Relaxed surfaces of Lu3Mo2Li3O12 (Ia-3d)

Miller indices refer to the conventional cell with roughly a = 12.1 Å. A slab's termination, or an adsorbate's site, needn't be the most stable one. Unless it was free, the lattice is the bulk crystal's, which may come from another functional.

A (110) slab (24 Li, 24 Lu, 16 Mo and 96 O atoms), relaxed in r2SCAN+U with the first 80 atoms held:
160
Lattice="10.4248 0 0 -3.4749 9.8286 0 0 0 32.0189" pbc="T T F"
O 2.556 2.282 11.876
O -0.819 7.546 11.876
Lu 2.606 0 12.278
Li 4.344 2.457 12.278
Lu 6.081 4.914 12.278
Li -2.606 7.371 12.278
O 4.774 0.714 12.68
O -3.037 9.115 12.68
O -0.519 4.881 12.925
O 2.256 4.948 12.925
Li 7.819 1.843 13.342
Lu 0.869 3.071 13.342
Lu 0.869 6.757 13.342
Li 4.344 7.986 13.342
O 9.606 1.407 13.391
O 2.556 8.421 13.391
O 4.694 3.648 13.636
O 7.469 6.18 13.636
O 7.469 3.615 13.694
O 4.694 6.214 13.694
O 1.6 1.03 14.161
O 0.138 8.798 14.161
Mo 0 0 14.406
Mo 5.212 0 14.406
Mo -1.737 4.914 14.406
Mo 3.475 4.914 14.406
O 6.812 1.03 14.651
O 5.35 8.798 14.651
O 2.256 3.615 15.117
O -0.519 6.214 15.117
O -0.519 3.648 15.176
O 2.256 6.18 15.176
O 4.393 1.407 15.42
O -2.656 8.421 15.42
Li 2.606 1.843 15.47
Lu 6.081 3.071 15.47
Lu 6.081 6.757 15.47
Li -0.869 7.986 15.47
O 4.694 4.881 15.887
O 7.469 4.948 15.887
O 9.987 0.714 16.132
O 2.175 9.115 16.132
Lu 7.819 0 16.534
Li -0.869 2.457 16.534
Lu 0.869 4.914 16.534
Li 2.606 7.371 16.534
O 7.769 2.282 16.936
O 4.393 7.546 16.936
O 2.175 1.319 17.181
O -0.438 8.509 17.181
Lu 4.344 0.614 17.598
O 5.35 2.76 17.647
Li 4.344 4.3 17.598
Li 7.819 5.529 17.598
O 6.812 7.068 17.647
Lu -2.606 9.214 17.598
O 0.138 3.184 17.892
O 1.6 6.644 17.892
O 2.556 4.039 17.95
O -0.819 5.789 17.95
O 6.512 0.606 18.417
O 5.65 9.223 18.417
Mo 1.737 2.457 18.662
Mo 6.95 2.457 18.662
Mo 0 7.371 18.662
Mo 5.212 7.371 18.662
O 7.388 4.309 18.907
O 4.774 5.52 18.907
O 0.918 0.875 19.373
O 3.337 1.73 19.432
O -1.6 8.098 19.432
O 0.819 8.954 19.373
Li 9.556 0.614 19.726
O 8.55 2.154 19.676
Lu -0.869 4.3 19.726
Lu 2.606 5.529 19.726
O 3.613 7.675 19.676
Li 2.606 9.214 19.726
O 1.299 3.595 20.143
O 0.438 6.234 20.143
O -1.148 4.784 7.642
O 2.885 5.045 7.642
Li -1.051 2.997 7.906
Li 2.788 6.831 7.906
Lu 7.819 0 8.349
Lu 0.869 4.914 8.392
O 6.149 3.301 8.509
O 6.013 6.528 8.509
O 0.666 2.68 8.607
O 1.072 7.149 8.607
O 8.414 1.907 8.993
Lu 4.109 4.121 9.013
Lu 8.053 5.708 9.013
O 3.749 7.922 8.993
Li 4.325 0.658 9.067
O 3.267 2.115 9.12
O -1.529 7.714 9.12
Li -2.588 9.171 9.067
O 6.143 0.687 9.362
O 6.019 9.141 9.362
Mo 6.903 2.582 10.014
Mo 5.259 7.246 10.014
Mo 1.701 2.369 10.106
O 2.125 4.229 10.115
O -0.388 5.6 10.115
Mo 0.037 7.46 10.106
O 1.316 0.525 10.401
O 0.421 9.303 10.401
O 7.741 4.132 10.627
O 4.421 5.696 10.627
O 5.394 3.136 10.963
O 6.768 6.693 10.963
O 0.073 2.641 11.244
Li -0.884 4.226 11.232
Li 2.622 5.602 11.232
O 1.664 7.187 11.244
Lu 9.614 0.584 11.264
Lu 2.549 9.245 11.264
O 7.469 1.365 11.429
O 4.694 8.463 11.429
O 6.173 2.659 20.416
O 5.989 7.169 20.416
Lu 6.081 4.914 20.623
Lu 2.606 0 20.848
Li 4.441 2.254 20.802
Li 7.721 7.574 20.802
O 4.02 4.075 21.085
O 8.142 5.754 21.085
O 9.175 0.092 21.524
O 2.987 9.737 21.524
Lu 7.759 1.777 21.935
Li 0.806 3.114 21.914
O -0.963 3.635 21.868
O 2.701 6.194 21.868
Li 0.931 6.714 21.914
Lu 4.404 8.052 21.935
O 3.924 1.196 22.167
O 1.212 1.344 22.248
O 0.525 8.485 22.248
O -2.187 8.633 22.167
Mo 3.555 4.703 22.715
Mo 8.607 5.126 22.715
O 7.178 3.91 22.89
O 4.985 5.919 22.89
Mo 10.305 0.178 23.174
O 1.983 3.904 23.159
O -0.246 5.925 23.159
Mo 1.858 9.651 23.174
O 6.255 1.339 23.619
O 5.907 8.49 23.619
O 9.251 1.483 23.71
Lu 2.735 1.749 23.745
Lu -0.998 8.08 23.745
O 2.911 8.345 23.71
O 4.265 3.562 23.992
O 7.897 6.267 23.992
Li 6.036 3.097 24.114
Li 6.127 6.732 24.114
O 1.24 0.056 24.474
O 0.497 9.772 24.474

A (110) slab (24 Li, 24 Lu, 16 Mo and 96 O atoms), relaxed in r2SCAN+U with the first 84 atoms held:
160
Lattice="10.4248 0 0 -3.4749 9.8286 0 0 0 32.2636" pbc="T T F"
Mo 1.737 2.457 11.876
Mo 6.95 2.457 11.876
Mo 0 7.371 11.876
Mo 5.212 7.371 11.876
O 7.388 4.309 12.121
O 4.774 5.52 12.121
O 0.918 0.875 12.587
O 3.337 1.73 12.646
O -1.6 8.098 12.646
O 0.819 8.954 12.587
Li 9.556 0.614 12.94
O 8.55 2.154 12.89
Lu -0.869 4.3 12.94
Lu 2.606 5.529 12.94
O 3.613 7.675 12.89
Li 2.606 9.214 12.94
O 1.299 3.595 13.357
O 0.438 6.234 13.357
O 6.131 2.632 13.602
O 6.031 7.196 13.602
Lu 2.606 0 14.004
Li 4.344 2.457 14.004
Lu 6.081 4.914 14.004
Li -2.606 7.371 14.004
O 3.913 4.2 14.406
O 8.249 5.628 14.406
O 9.206 0.034 14.651
O 2.956 9.795 14.651
Lu 7.819 1.843 15.068
Li 0.869 3.071 15.068
O -0.918 3.507 15.117
O 2.656 6.322 15.117
Li 0.869 6.757 15.068
Lu 4.344 7.986 15.068
O 1.219 1.3 15.42
O 3.994 1.266 15.362
O 0.519 8.529 15.42
O -2.256 8.563 15.362
O 7.088 3.884 15.887
O 5.075 5.944 15.887
Mo 0 0 16.132
Mo 5.212 0 16.132
Mo -1.737 4.914 16.132
Mo 3.475 4.914 16.132
O 1.875 3.884 16.377
O -0.138 5.944 16.377
O 6.431 1.3 16.843
O 5.731 8.529 16.843
O 9.206 1.266 16.902
O 2.956 8.563 16.902
O 4.294 3.507 17.146
O 7.868 6.322 17.146
Lu 2.606 1.843 17.196
Li 6.081 3.071 17.196
Li 6.081 6.757 17.196
Lu -0.869 7.986 17.196
O 3.994 0.034 17.613
O -2.256 9.795 17.613
O -1.299 4.2 17.858
O 3.037 5.628 17.858
Lu 7.819 0 18.26
Li -0.869 2.457 18.26
Lu 0.869 4.914 18.26
Li 2.606 7.371 18.26
O 0.918 2.632 18.662
O 0.819 7.196 18.662
O 6.512 3.595 18.907
O 5.65 6.234 18.907
Li 4.344 0.614 19.324
Lu 4.344 4.3 19.324
Lu 7.819 5.529 19.324
Li -2.606 9.214 19.324
O 3.337 2.154 19.373
O -1.6 7.675 19.373
O 8.55 1.73 19.618
O 3.613 8.098 19.618
O 6.131 0.875 19.676
O 6.031 8.954 19.676
O 2.175 4.309 20.143
O -0.438 5.52 20.143
Mo 1.737 2.457 20.388
Mo 6.95 2.457 20.388
Mo 0 7.371 20.388
Mo 5.212 7.371 20.388
O 0.51 0.478 6.258
O 3.918 5.913 7.011
O 5.842 8.083 7.245
Mo 2.204 5.644 7.396
Mo 6.908 9.457 7.62
O 1.649 4.078 8.126
O 1.333 7.029 8.086
O -0.874 5.621 8.399
Li -0.626 7.538 8.527
Li 2.366 2.382 8.644
Lu 5.187 6.536 8.644
O -2.195 8.761 8.581
O 4.059 1.919 8.707
O 9.517 0.679 8.83
Lu 5.917 2.654 8.812
O -1.47 4.422 9.026
O 5.704 4.658 9.156
O 5.857 0.018 9.348
Li 9.425 2.605 9.525
Li 2.186 7.875 9.603
Lu 0.509 4.955 9.861
Lu 7.753 0.031 10.086
O 7.714 2.259 10.096
O 4.112 7.623 10.172
O 1.921 1.303 10.304
O -0.358 8.452 10.313
Li 7.692 5.276 10.352
Lu 4.159 0.704 10.463
O 6.589 7.016 10.623
Li 4.477 4.266 10.707
O 5.313 2.609 10.948
Lu -2.489 9.138 10.886
O 1.537 6.593 11.04
O 0.07 3.195 11.098
O 2.609 3.94 11.124
O -1.01 5.897 11.269
O 5.782 9.181 11.63
O 6.749 0.613 11.861
O 1.537 0.613 20.403
O 0.57 9.181 20.633
O 4.203 5.897 20.995
O 7.822 3.94 21.139
O 5.283 3.195 21.166
O 6.749 6.593 21.224
O 0.1 2.609 21.315
Lu 2.723 9.138 21.378
Li -0.736 4.266 21.557
O 1.376 7.016 21.641
Lu 9.371 0.704 21.801
Li 2.479 5.276 21.912
O 7.133 1.303 21.959
O 4.854 8.452 21.951
O -1.101 7.623 22.092
Lu 2.541 0.031 22.178
O 2.501 2.259 22.168
Lu 5.721 4.955 22.403
Li 4.212 2.605 22.739
Li 7.399 7.875 22.661
O 0.645 0.018 22.915
O 0.492 4.658 23.108
O 3.743 4.422 23.238
O 4.305 0.679 23.433
Lu 0.705 2.654 23.452
O 9.271 1.919 23.557
Li 7.578 2.382 23.62
Lu -0.025 6.536 23.619
Li 4.587 7.538 23.736
O 3.018 8.761 23.683
O 4.338 5.621 23.864
O 6.862 4.078 24.138
O 6.546 7.029 24.177
Mo 1.696 9.457 24.644
Mo 7.417 5.644 24.868
O 0.629 8.083 25.019
O -1.294 5.913 25.253
O 5.723 0.478 26.006

A (100) slab (24 Li, 24 Lu, 16 Mo and 96 O atoms), relaxed in r2SCAN+U with the first 64 atoms held:
160
Lattice="12.0375 0 0 0 12.0375 0 0 0 27.2775" pbc="T T F"
O 8.698 1.245 11.718
O 3.339 4.774 11.718
O 9.358 7.263 11.718
O 2.679 10.793 11.718
O 4.774 2.333 12.064
O 7.263 3.686 12.064
O 1.245 8.352 12.064
O 10.793 9.704 12.064
Li 1.505 0 12.394
Lu 4.514 0 12.394
Li 7.523 0 12.394
Lu 10.533 0 12.394
Mo 3.009 3.009 12.394
Mo 9.028 3.009 12.394
Lu 1.505 6.019 12.394
Li 4.514 6.019 12.394
Lu 7.523 6.019 12.394
Li 10.533 6.019 12.394
Mo 3.009 9.028 12.394
Mo 9.028 9.028 12.394
O 10.793 2.333 12.724
O 1.245 3.686 12.724
O 7.263 8.352 12.724
O 4.774 9.704 12.724
O 2.679 1.245 13.07
O 9.358 4.774 13.07
O 3.339 7.263 13.07
O 8.698 10.793 13.07
O 6.349 0.676 13.639
O 5.689 5.343 13.639
O 11.708 6.695 13.639
O 0.33 11.361 13.639
Li 0 3.009 13.899
Lu 6.019 3.009 13.899
Lu 0 9.028 13.899
Li 6.019 9.028 13.899
O 8.352 2.679 14.159
O 3.686 3.339 14.159
O 9.704 8.698 14.159
O 2.333 9.358 14.159
O 10.273 0.33 14.727
O 1.765 5.689 14.727
O 7.783 6.349 14.727
O 4.254 11.708 14.727
O 0.676 1.765 15.073
O 11.361 4.254 15.073
O 5.343 7.783 15.073
O 6.695 10.273 15.073
Mo 0 0 15.403
Mo 6.019 0 15.403
Lu 3.009 1.505 15.403
Li 9.028 1.505 15.403
Li 3.009 4.514 15.403
Lu 9.028 4.514 15.403
Mo 0 6.019 15.403
Mo 6.019 6.019 15.403
Lu 3.009 7.523 15.403
Li 9.028 7.523 15.403
Li 3.009 10.533 15.403
Lu 9.028 10.533 15.403
O 5.343 1.765 15.733
O 6.695 4.254 15.733
O 0.676 7.783 15.733
O 11.361 10.273 15.733
O 5.516 0.75 7.659
O 11.519 11.488 7.661
Li 10.389 3.224 7.862
Li 7.841 9.609 7.875
Lu 6.362 2.777 7.988
O 6.593 5.025 7.973
O 8.548 2.837 8.05
O 2.014 9.078 8.106
O 9.706 9.062 8.149
Lu 11.958 9.383 8.067
O 0.984 4.665 8.503
O 6.967 7.855 8.61
O 10.426 5.541 8.724
O 7.719 11.475 8.769
O 1.766 0.446 8.855
O 4.415 6.288 8.885
O 5.31 10.159 8.935
O 11.385 1.982 8.978
O 4.631 3.342 9.077
Li 2.952 7.689 9.1
Mo 12.033 0.23 9.197
Li 8.811 4.395 9.245
Mo 6.234 6.313 9.155
Mo 5.908 11.869 9.172
Li 3.329 1.682 9.359
Li 9.259 10.475 9.413
Lu 8.841 1.332 9.545
Lu 3.086 4.631 9.536
Mo 0.05 5.857 9.475
Lu 9.254 7.495 9.474
O 11.605 7.677 9.474
Lu 2.765 10.535 9.479
O 6.722 1.657 9.749
O 0.516 10.429 9.804
O 4.244 0.244 10.063
O 7.867 5.775 10.08
O 10.277 11.823 10.089
O 1.775 6.407 10.159
O 2.285 2.757 10.6
O 3.633 8.689 10.629
O 8.363 9.31 10.614
O 9.667 3.371 10.657
Li 5.86 2.935 10.752
Li 0.032 9.032 10.884
Lu 6.001 9.145 10.929
Lu 12.023 2.826 10.991
O 5.829 6.749 11.02
O 11.754 5.174 11.119
O 6.271 11.291 11.149
O 0.271 0.749 11.177
O 7.735 0.438 15.957
O 1.718 11.602 15.956
O 4.233 5.743 16.144
O 10.256 6.297 16.143
O 9.714 2.93 16.726
O 3.693 9.107 16.725
Lu 0.038 3.086 16.805
O 2.34 3.231 16.756
O 8.358 8.807 16.76
Lu 6.058 8.949 16.803
O 0.44 5.324 17.088
O 6.454 6.714 17.093
Li 6.122 2.939 17.163
Li 0.102 9.101 17.165
O 11.868 0.673 17.302
O 5.848 11.366 17.303
O 3.254 0.958 17.442
O 9.273 11.082 17.443
O 7.634 2.274 18.052
O 1.614 9.767 18.051
Lu 7.728 0.085 18.236
Lu 1.711 11.954 18.236
Li 4.586 0.195 18.427
Li 10.604 11.844 18.426
Mo 3.105 2.949 18.473
Mo 9.123 9.091 18.475
O 4.803 2.577 18.647
Mo 9.313 2.821 18.629
Lu 10.76 5.72 18.635
Lu 4.742 6.321 18.636
Mo 3.294 9.219 18.628
O 10.822 9.463 18.647
O 11.123 3.422 18.686
O 5.103 8.622 18.686
O 3.069 4.668 18.989
O 9.088 7.372 18.991
O 9.511 1.191 19.386
O 1.964 1.966 19.413
O 8.863 4.367 19.386
O 2.844 7.673 19.386
O 7.983 10.075 19.416
O 3.49 10.85 19.385
Li 7.703 5.903 19.805
Li 1.686 6.136 19.803
O 5.973 5.682 19.898
O 11.994 6.36 19.892
